Relaxed structures: Hf4Pt2In5

In Hf4Pt2In5, every Hf atom was replaced by Ti or Nb. Each began in the structure of Hf4Pt2In5, and the atoms and the lattice relaxed within its symmetry.

Nb4Pt2In5 (P2/m), relaxed in PBEsol (VASP):
{"group": "P2/m", "cell": {"a": 7.414, "b": 2.922, "c": 9.487, "beta": 93.45}, "sites": [["In", "1b", 0, 0.5, 0], ["In", "2n", 0.0574, 0.5, 0.3186], ["In", "2n", 0.3282, 0.5, 0.8464], ["Nb", "2m", 0.2489, 0, 0.5641], ["Nb", "2m", 0.3181, 0, 0.1212], ["Pt", "2n", 0.4335, 0.5, 0.3642]]}

Ti4Pt2In5 (P2/m), held on the lattice of Hf4Pt2In5, relaxed in r2SCAN (VASP):
{"group": "P2/m", "cell": {"a": 7.557, "b": 3.305, "c": 9.272, "beta": 93.75}, "sites": [["In", "1b", 0, 0.5, 0], ["In", "2n", 0.0304, 0.5, 0.3351], ["In", "2n", 0.3553, 0.5, 0.8668], ["Pt", "2n", 0.4158, 0.5, 0.3649], ["Ti", "2m", 0.2963, 0, 0.5686], ["Ti", "2m", 0.3005, 0, 0.1535]]}

Ti4Pt2In5 (P2/m), held on the lattice of Hf4Pt2In5, relaxed in PBEsol (VASP):
{"group": "P2/m", "cell": {"a": 7.496, "b": 3.267, "c": 9.239, "beta": 93.9}, "sites": [["In", "1b", 0, 0.5, 0], ["In", "2n", 0.0314, 0.5, 0.3347], ["In", "2n", 0.3544, 0.5, 0.8661], ["Pt", "2n", 0.4168, 0.5, 0.3653], ["Ti", "2m", 0.294, 0, 0.5688], ["Ti", "2m", 0.3009, 0, 0.1516]]}
